Relaxed point defects in BeZn3Te4 (I-42m)

Each is one defect in a periodic cell, named by the atoms that it adds and removes. Nearby atoms may have rearranged, and its site needn't be the most stable one. Unless it was free, the lattice is the bulk crystal's, which may come from another functional.

One interstitial H atom (Be6HTe24Zn18, charge +1), loosely relaxed in r2SCAN+rVV10:
49
Lattice="2.9857 -8.9571 -5.9596 2.9857 8.9571 -5.9596 8.9571 -2.9857 5.9596" pbc="T T T"
Zn 5.99 -2.98 -8.935
Zn 9.034 -0.085 -8.814
Zn 5.884 3.07 -8.819
Te 4.378 -4.373 -7.377
Te 7.532 -1.595 -7.319
Te 4.386 1.564 -7.318
Zn 6.35 -5.601 -6.274
Be 2.991 -2.958 -5.907
Be 9.007 -2.961 -5.908
Zn 5.976 0.003 -5.897
Zn 11.955 0.011 -5.926
Be 2.97 2.993 -5.918
Be 8.961 2.985 -5.923
Zn 5.976 5.971 -5.928
H 5.174 -6.774 -5.253
Te 13.466 -4.435 -4.496
Te 4.4 -1.559 -4.484
Te 10.402 -1.544 -4.485
Te 7.562 1.564 -4.504
Te 4.41 4.399 -4.506
Te 7.601 -4.335 -4.436
Te 4.179 -7.76 -4.29
Zn 2.946 0.001 -2.966
Zn 6.004 2.989 -2.981
Zn 11.944 2.993 -2.955
Zn 8.961 5.968 -2.957
Zn 8.984 -5.997 -2.937
Zn 11.937 -2.982 -2.927
Zn 5.956 -2.945 -2.92
Zn 8.968 0.006 -2.929
Te 10.519 -10.528 -1.394
Te 7.393 -7.373 -1.389
Te 4.572 -4.551 -1.389
Te 10.526 -4.559 -1.386
Te 1.415 -1.42 -1.394
Te 7.391 -1.4 -1.379
Te 4.58 1.39 -1.432
Te 10.541 1.424 -1.397
Te 7.385 4.565 -1.401
Zn 8.948 -2.994 0.036
Zn 8.929 2.957 -0.001
Be 11.851 5.882 -0.023
Be 5.985 0.004 0.051
Te 10.532 -7.372 1.449
Te 7.386 -4.556 1.459
Te 4.557 -1.413 1.451
Te 10.514 -1.413 1.453
Te 7.395 1.406 1.471
Zn 8.958 -0.03 3.01

One interstitial H atom (Be6HTe24Zn18, charge -1), loosely relaxed in r2SCAN+rVV10:
49
Lattice="2.9857 -8.9571 -5.9596 2.9857 8.9571 -5.9596 8.9571 -2.9857 5.9596" pbc="T T T"
Zn 6.029 -2.97 -8.87
Te 7.597 -1.507 -7.359
Te 4.455 1.626 -7.364
Te 4.45 -4.388 -7.339
Be 3.02 -2.972 -5.933
Be 8.968 -2.944 -5.93
Zn 6.002 0.038 -5.936
Be 3.017 2.996 -5.935
Zn 5.967 -5.982 -5.83
Te 4.389 -7.559 -4.543
Te 7.575 -4.36 -4.49
Te 4.439 -1.537 -4.504
Te 10.4 -1.537 -4.498
Te 7.571 1.613 -4.497
Te 4.423 4.427 -4.505
Te 13.515 -4.4 -4.405
Zn 5.984 -8.836 -2.99
Zn 3.104 -5.965 -2.991
Zn 9.003 -5.954 -2.963
Zn 6 -2.955 -2.939
Zn 11.96 -2.935 -2.92
Zn 3.021 0.037 -2.948
Zn 8.981 0.029 -2.943
Zn 5.983 3.02 -2.937
Te 10.517 -10.449 -1.448
Te 7.432 -7.346 -1.388
Te 4.592 -4.522 -1.383
Te 10.554 -4.53 -1.385
Te 1.492 -1.438 -1.445
Te 7.412 -1.381 -1.387
Te 10.572 1.412 -1.4
Te 4.573 1.454 -1.385
H 10.442 4.469 -1.424
Te 7.376 4.617 -1.403
Be 11.243 5.27 -0.667
Zn 8.991 -8.927 0.031
Be 6.015 -5.934 0.02
Zn 3.013 -2.961 0.032
Zn 8.978 -2.966 0.04
Be 5.981 0.028 0.033
Zn 9.041 3.084 -0.013
Te 10.574 -7.383 1.446
Te 7.41 -4.525 1.446
Te 4.551 -1.371 1.443
Te 7.422 1.455 1.42
Te 10.556 -1.389 1.46
Zn 8.992 -5.955 2.995
Zn 5.985 -2.937 2.999
Zn 8.987 0.055 2.993

One interstitial H atom (Be6HTe24Zn18, atomic moments summing to 0.6 μB), loosely relaxed in r2SCAN+rVV10:
49
Lattice="2.9857 -8.9571 -5.9596 2.9857 8.9571 -5.9596 8.9571 -2.9857 5.9596" pbc="T T T"
Zn 5.985 -2.944 -8.923
Zn 8.998 -0.062 -8.842
Zn 5.885 3.028 -8.824
Te 4.403 -4.344 -7.388
Te 7.561 -1.606 -7.3
Te 4.347 1.578 -7.288
Zn 6.201 -5.762 -6.111
Be 3.008 -2.96 -5.932
Be 9.021 -2.971 -5.905
Zn 5.98 0.009 -5.919
Zn 5.976 5.974 -5.938
H 5.271 -6.706 -5.206
Te 13.42 -4.471 -4.52
Te 7.632 -4.342 -4.476
Te 4.404 -1.552 -4.489
Te 10.417 -1.538 -4.495
Te 7.575 1.578 -4.531
Te 4.399 4.418 -4.508
Te 4.051 -7.871 -4.17
Zn 8.985 -5.984 -2.959
Zn 5.99 -2.97 -2.969
Zn 8.969 0.005 -2.954
Zn 6.012 3.003 -3.001
Zn 11.948 -2.982 -2.934
Zn 2.989 0.023 -2.933
Te 4.627 1.422 -1.455
Te 10.529 -10.52 -1.39
Te 7.401 -7.372 -1.411
Te 10.527 -4.556 -1.391
Te 4.572 -4.545 -1.415
Te 1.415 -1.397 -1.386
Te 7.4 -1.411 -1.397
Te 10.538 1.419 -1.409
Te 7.398 4.571 -1.418
Zn 8.976 -8.933 0.026
Be 5.987 -5.963 0.008
Zn 8.962 -2.989 0.036
Be 5.974 0 0.012
Zn 8.908 2.935 -0.007
Be 11.839 5.888 0.024
Be 11.9 0.008 0.068
Te 10.547 -7.371 1.449
Te 4.552 -1.407 1.442
Te 7.392 -4.553 1.454
Te 10.504 -1.412 1.485
Te 7.378 1.385 1.454
Zn 8.975 -5.955 3.006
Zn 5.988 -2.968 2.999
Zn 8.962 0.012 3.035
